Relaxed structures from a DFT study of these cases:
- tricarbonyl(trimethylenemethane)ruthenium adsorbed on a full inhibitor layer of N,N-dimethylaniline (bound by PhNMe2 → C8H10N* + ½ H2; 2.2 per nm²) on bare TiN(100)
- the reaction Ru(tmm)(CO)3 → Ru(tmm)(CO)2* + CO* (Ru(tmm)(CO)3 = tricarbonyl(trimethylenemethane)ruthenium) at a full inhibitor layer of N,N-dimethylaniline (bound by PhNMe2 → C8H10N* + ½ H2; 2.2 per nm²) on bare TiN(100)
- tricarbonyl(trimethylenemethane)ruthenium adsorbed on a full inhibitor layer of N,N-dimethylaniline (bound by PhNMe2 → C8H10N* + ½ H2; 2.2 per nm²), less one molecule per cell, on bare TiN(100)
- the reaction Ru(tmm)(CO)3 → Ru(tmm)(CO)2* + CO* (Ru(tmm)(CO)3 = tricarbonyl(trimethylenemethane)ruthenium) at a full inhibitor layer of N,N-dimethylaniline (bound by PhNMe2 → C8H10N* + ½ H2; 2.2 per nm²), less one molecule per cell, on bare TiN(100)

They can include metastable forms and reference structures, such as a clean host or a free molecule. Learned potentials proposed many of the starting structures, and made any amorphous part.

A slab (C31H36N83O3RuTi80), relaxed in r2SCAN+rVV10 with the first 80 atoms held:
234
Lattice="13.3585 0 0 0 13.3585 0 0 0 25" pbc="T T F"
N 0 0 6
N 6.679 0 6
Ti 4.676 0.668 6
Ti 11.355 0.668 6
N 2.672 1.336 6
N 9.351 1.336 6
Ti 0.668 2.004 6
Ti 7.347 2.004 6
N 5.343 2.672 6
N 12.023 2.672 6
Ti 3.34 3.34 6
Ti 10.019 3.34 6
N 1.336 4.008 6
N 8.015 4.008 6
Ti 6.011 4.676 6
Ti 12.691 4.676 6
N 4.008 5.343 6
N 10.687 5.343 6
Ti 2.004 6.011 6
Ti 8.683 6.011 6
N 0 6.679 6
N 6.679 6.679 6
Ti 4.676 7.347 6
Ti 11.355 7.347 6
N 2.672 8.015 6
N 9.351 8.015 6
Ti 0.668 8.683 6
Ti 7.347 8.683 6
N 5.343 9.351 6
N 12.023 9.351 6
Ti 3.34 10.019 6
Ti 10.019 10.019 6
N 1.336 10.687 6
N 8.015 10.687 6
Ti 6.011 11.355 6
Ti 12.691 11.355 6
N 4.008 12.023 6
N 10.687 12.023 6
Ti 2.004 12.691 6
Ti 8.683 12.691 6
Ti 0 0 8.112
Ti 6.679 0 8.112
N 4.676 0.668 8.112
N 11.355 0.668 8.112
Ti 2.672 1.336 8.112
Ti 9.351 1.336 8.112
N 0.668 2.004 8.112
N 7.347 2.004 8.112
Ti 5.343 2.672 8.112
Ti 12.023 2.672 8.112
N 3.34 3.34 8.112
N 10.019 3.34 8.112
Ti 1.336 4.008 8.112
Ti 8.015 4.008 8.112
N 6.011 4.676 8.112
N 12.691 4.676 8.112
Ti 4.008 5.343 8.112
Ti 10.687 5.343 8.112
N 2.004 6.011 8.112
N 8.683 6.011 8.112
Ti 0 6.679 8.112
Ti 6.679 6.679 8.112
N 4.676 7.347 8.112
N 11.355 7.347 8.112
Ti 2.672 8.015 8.112
Ti 9.351 8.015 8.112
N 0.668 8.683 8.112
N 7.347 8.683 8.112
Ti 5.343 9.351 8.112
Ti 12.023 9.351 8.112
N 3.34 10.019 8.112
N 10.019 10.019 8.112
Ti 1.336 10.687 8.112
Ti 8.015 10.687 8.112
N 6.011 11.355 8.112
N 12.691 11.355 8.112
Ti 4.008 12.023 8.112
Ti 10.687 12.023 8.112
N 2.004 12.691 8.112
N 8.683 12.691 8.112
N -0.001 0.008 10.248
Ti 4.705 0.665 10.24
Ti 11.375 0.662 10.236
N 2.681 1.338 10.245
Ti 0.669 1.993 10.237
Ti 7.339 2.007 10.243
N 5.34 2.673 10.245
N 12.016 2.672 10.246
Ti 3.349 3.375 10.234
Ti 9.997 3.368 10.239
N 1.335 3.999 10.249
Ti 12.688 4.67 10.242
N 10.686 5.338 10.225
Ti 2.018 5.99 10.217
Ti 8.679 5.978 10.24
N 0.003 6.681 10.238
Ti 4.675 7.305 10.228
Ti 11.337 7.318 10.228
N 2.676 8.013 10.239
N 9.348 8.013 10.235
Ti 0.677 8.703 10.221
Ti 7.35 8.688 10.227
N 5.34 9.347 10.242
N 12.02 9.356 10.235
Ti 3.328 10.028 10.231
Ti 10.005 10.04 10.221
N 1.34 10.687 10.246
N 8.018 10.687 10.244
Ti 6.042 11.372 10.221
Ti 12.722 11.382 10.223
N 4.007 12.026 10.241
N 10.684 12.032 10.238
Ti 1.968 12.685 10.232
Ti 8.643 12.698 10.237
N 6.677 0.006 10.257
N 9.353 1.34 10.258
N 8.01 4 10.276
Ti 6.019 4.671 10.253
N 4.013 5.341 10.256
N 6.682 6.677 10.255
Ti 2.662 1.341 12.231
Ti 12.029 2.667 12.234
Ti 0.002 6.685 12.219
Ti 2.673 8.018 12.232
Ti 9.345 8.035 12.219
Ti 5.346 9.345 12.22
Ti 12.025 9.35 12.21
Ti 4.009 12.021 12.234
Ti 10.693 12.033 12.233
Ti 9.328 1.353 12.274
N 7.343 1.986 12.337
Ti 5.343 2.664 12.301
N 3.34 3.337 12.329
Ti 1.344 4.019 12.347
N 6.003 4.687 12.337
Ti 10.694 5.379 12.344
N 1.976 6.025 12.297
N 8.677 6.016 12.298
Ti 6.694 6.677 12.323
N 4.676 7.354 12.347
N 11.37 7.388 12.332
Ti 8.029 10.693 12.343
N 6 11.32 12.302
N 12.679 11.336 12.319
N 2.016 12.698 12.335
N 8.69 12.701 12.342
N 4.666 0.659 12.364
N 11.348 0.673 12.355
N 0.666 2 12.373
N 10.03 3.334 12.351
N 12.708 4.678 12.355
N 0.664 8.68 12.364
N 7.347 8.689 12.35
N 3.349 10.012 12.372
N 10.031 10.02 12.35
Ti 1.33 10.695 12.351
Ti 8.05 3.996 12.525
Ti 3.972 5.348 12.478
Ti 0.019 13.334 12.468
Ti 6.683 13.299 12.494
C 10.737 6.051 14.421
O 5.353 2.864 14.498
O 7.118 6.611 14.547
H 9.768 1.508 14.597
C 3.424 5.623 14.616
H 9.205 9.024 14.644
C 6.488 12.685 14.639
C 13.223 12.906 14.628
H 1.704 1.851 14.736
H 13.055 3.029 14.679
N 1.553 3.959 14.706
N 1.363 10.908 14.711
N 8.213 10.864 14.683
H 3.484 11.008 14.733
H 10.322 11.1 14.679
H 9.378 12.632 14.71
H 3.276 2.741 14.783
H 2.211 8.99 14.759
H 2.638 12.593 14.765
H 4.954 0.799 14.918
H 11.956 1.264 14.898
C 6.399 3.275 14.874
H 4.957 7.11 14.852
C 7.561 5.58 14.961
C 2.251 2.716 15.129
H 10.936 3.506 15.133
H 12.986 4.766 15.051
H 7.481 8.909 15.071
H 0.467 9.024 15.103
C 2.628 11.567 15.125
C 9.435 11.611 15.073
C 0.178 3.844 15.217
C 8.388 9.491 15.201
C 8.974 1.772 15.305
Ru 8.061 3.84 15.276
C 2.29 5.108 15.278
C 4.084 6.658 15.302
C 1.414 9.538 15.263
C 7.067 11.577 15.295
C 0.281 11.735 15.294
C 12.338 0.357 15.357
O 10.835 6.707 15.354
C 5.474 13.327 15.372
H 8.262 0.984 15.518
C 10.248 3.705 15.946
H 2.249 2.647 16.223
H 2.703 11.581 16.217
H 9.527 11.64 16.163
H 0.143 3.574 16.278
H 1.663 9.533 16.327
H 8.692 9.483 16.252
C 9.401 2.633 16.376
C 1.855 5.616 16.504
C 3.68 7.158 16.537
C 11.87 0.057 16.633
C 6.653 11.166 16.564
C 13.145 11.388 16.552
H 10.561 4.445 16.674
C 5.081 12.961 16.656
H 0.979 5.216 16.995
H 4.244 7.957 17.009
H 7.104 10.31 17.047
H 0.09 10.473 17.042
H 11.184 0.731 17.134
C 2.545 6.643 17.137
H 4.306 0.164 17.167
C 12.259 12.225 17.223
C 5.666 11.86 17.254
C 8.466 2.919 17.393
H 7.712 2.186 17.65
H 8.695 3.678 18.13
H 2.193 7.019 18.091
H 5.371 11.533 18.245
H 11.888 11.941 18.201

A slab (C31H36N83O3RuTi80), relaxed in r2SCAN+rVV10 with the first 80 atoms held:
234
Lattice="13.3585 0 0 0 13.3585 0 0 0 25" pbc="T T F"
N 0 0 6
N 6.679 0 6
Ti 4.676 0.668 6
Ti 11.355 0.668 6
N 2.672 1.336 6
N 9.351 1.336 6
Ti 0.668 2.004 6
Ti 7.347 2.004 6
N 5.343 2.672 6
N 12.023 2.672 6
Ti 3.34 3.34 6
Ti 10.019 3.34 6
N 1.336 4.008 6
N 8.015 4.008 6
Ti 6.011 4.676 6
Ti 12.691 4.676 6
N 4.008 5.343 6
N 10.687 5.343 6
Ti 2.004 6.011 6
Ti 8.683 6.011 6
N 0 6.679 6
N 6.679 6.679 6
Ti 4.676 7.347 6
Ti 11.355 7.347 6
N 2.672 8.015 6
N 9.351 8.015 6
Ti 0.668 8.683 6
Ti 7.347 8.683 6
N 5.343 9.351 6
N 12.023 9.351 6
Ti 3.34 10.019 6
Ti 10.019 10.019 6
N 1.336 10.687 6
N 8.015 10.687 6
Ti 6.011 11.355 6
Ti 12.691 11.355 6
N 4.008 12.023 6
N 10.687 12.023 6
Ti 2.004 12.691 6
Ti 8.683 12.691 6
Ti 0 0 8.112
Ti 6.679 0 8.112
N 4.676 0.668 8.112
N 11.355 0.668 8.112
Ti 2.672 1.336 8.112
Ti 9.351 1.336 8.112
N 0.668 2.004 8.112
N 7.347 2.004 8.112
Ti 5.343 2.672 8.112
Ti 12.023 2.672 8.112
N 3.34 3.34 8.112
N 10.019 3.34 8.112
Ti 1.336 4.008 8.112
Ti 8.015 4.008 8.112
N 6.011 4.676 8.112
N 12.691 4.676 8.112
Ti 4.008 5.343 8.112
Ti 10.687 5.343 8.112
N 2.004 6.011 8.112
N 8.683 6.011 8.112
Ti 0 6.679 8.112
Ti 6.679 6.679 8.112
N 4.676 7.347 8.112
N 11.355 7.347 8.112
Ti 2.672 8.015 8.112
Ti 9.351 8.015 8.112
N 0.668 8.683 8.112
N 7.347 8.683 8.112
Ti 5.343 9.351 8.112
Ti 12.023 9.351 8.112
N 3.34 10.019 8.112
N 10.019 10.019 8.112
Ti 1.336 10.687 8.112
Ti 8.015 10.687 8.112
N 6.011 11.355 8.112
N 12.691 11.355 8.112
Ti 4.008 12.023 8.112
Ti 10.687 12.023 8.112
N 2.004 12.691 8.112
N 8.683 12.691 8.112
N -0.001 0.008 10.248
Ti 4.705 0.666 10.24
Ti 11.375 0.662 10.236
N 2.681 1.338 10.245
Ti 0.669 1.993 10.237
Ti 7.339 2.007 10.243
N 5.34 2.673 10.245
N 12.016 2.673 10.246
Ti 3.348 3.374 10.234
Ti 9.997 3.367 10.239
N 1.335 3.999 10.249
Ti 12.688 4.67 10.242
N 10.686 5.338 10.225
Ti 2.018 5.99 10.218
Ti 8.678 5.979 10.239
N 0.003 6.682 10.238
Ti 4.675 7.305 10.228
Ti 11.337 7.319 10.228
N 2.676 8.013 10.239
N 9.348 8.013 10.235
Ti 0.677 8.703 10.221
Ti 7.35 8.688 10.227
N 5.34 9.347 10.242
N 12.02 9.356 10.235
Ti 3.327 10.028 10.231
Ti 10.005 10.04 10.221
N 1.34 10.687 10.246
N 8.018 10.687 10.244
Ti 6.042 11.372 10.221
Ti 12.722 11.382 10.224
N 4.007 12.026 10.241
N 10.684 12.032 10.239
Ti 1.968 12.685 10.232
Ti 8.644 12.698 10.237
N 6.677 0.006 10.257
N 9.352 1.34 10.258
N 8.01 4 10.277
Ti 6.019 4.672 10.253
N 4.013 5.341 10.256
N 6.682 6.677 10.254
Ti 2.662 1.34 12.231
Ti 12.029 2.668 12.234
Ti 0.001 6.685 12.219
Ti 2.673 8.018 12.233
Ti 9.345 8.034 12.219
Ti 5.346 9.345 12.22
Ti 12.025 9.351 12.211
Ti 4.009 12.022 12.234
Ti 10.693 12.034 12.234
Ti 9.328 1.354 12.274
N 7.342 1.985 12.336
Ti 5.342 2.664 12.301
N 3.34 3.337 12.329
Ti 1.344 4.02 12.346
N 6.003 4.687 12.338
Ti 10.694 5.377 12.344
N 1.976 6.026 12.297
N 8.677 6.017 12.298
Ti 6.693 6.678 12.324
N 4.676 7.355 12.347
N 11.37 7.388 12.331
Ti 8.029 10.693 12.343
N 6 11.32 12.301
N 12.679 11.336 12.319
N 2.016 12.699 12.336
N 8.69 12.701 12.342
N 4.666 0.659 12.364
N 11.348 0.673 12.354
N 0.667 2 12.373
N 10.03 3.335 12.351
N 12.707 4.678 12.355
N 0.664 8.68 12.364
N 7.347 8.689 12.351
N 3.348 10.012 12.373
N 10.031 10.02 12.35
Ti 1.331 10.696 12.351
Ti 8.049 3.998 12.52
Ti 3.973 5.347 12.477
Ti 0.019 13.334 12.468
Ti 6.683 13.3 12.493
C 10.736 6.05 14.421
O 5.355 2.866 14.5
O 7.119 6.61 14.548
H 9.769 1.509 14.593
C 3.423 5.625 14.615
H 9.204 9.025 14.647
C 6.486 12.686 14.638
C 13.222 12.906 14.628
H 1.708 1.855 14.739
H 13.057 3.026 14.681
N 1.552 3.963 14.705
N 1.359 10.907 14.711
N 8.21 10.864 14.684
H 3.48 11.009 14.737
H 10.318 11.102 14.679
H 9.373 12.633 14.712
H 3.278 2.748 14.785
H 2.211 8.99 14.761
H 2.633 12.593 14.765
H 4.952 0.8 14.917
H 11.957 1.266 14.899
C 6.402 3.277 14.874
H 4.958 7.11 14.854
H 12.983 4.765 15.047
C 7.563 5.579 14.961
C 2.252 2.722 15.13
H 10.937 3.505 15.132
H 7.48 8.908 15.071
H 0.467 9.021 15.102
C 2.623 11.567 15.127
C 9.431 11.612 15.074
C 0.177 3.845 15.217
C 8.386 9.492 15.202
C 8.975 1.772 15.301
Ru 8.063 3.84 15.277
C 2.286 5.114 15.276
C 4.083 6.661 15.302
C 1.411 9.538 15.263
C 7.063 11.576 15.294
C 0.276 11.733 15.293
C 12.337 0.357 15.357
O 10.835 6.706 15.354
C 5.47 13.327 15.369
H 8.262 0.984 15.512
C 10.25 3.702 15.946
H 2.25 2.654 16.225
H 2.696 11.582 16.219
H 9.524 11.64 16.165
H 0.143 3.578 16.278
H 1.658 9.534 16.328
H 8.688 9.484 16.254
C 9.402 2.63 16.374
C 1.847 5.627 16.497
C 3.675 7.166 16.534
C 13.135 11.383 16.548
C 11.865 0.055 16.632
C 6.644 11.162 16.56
H 10.564 4.44 16.675
C 5.073 12.958 16.651
H 0.968 5.23 16.987
H 4.239 7.965 17.005
H 7.092 10.304 17.042
H 0.077 10.466 17.035
H 11.18 0.729 17.133
C 2.536 6.655 17.13
H 4.297 0.161 17.161
C 5.655 11.854 17.248
C 12.249 12.22 17.218
C 8.468 2.913 17.392
H 7.714 2.179 17.648
H 8.696 3.671 18.13
H 2.18 7.036 18.08
H 5.355 11.525 18.236
H 11.875 11.934 18.194
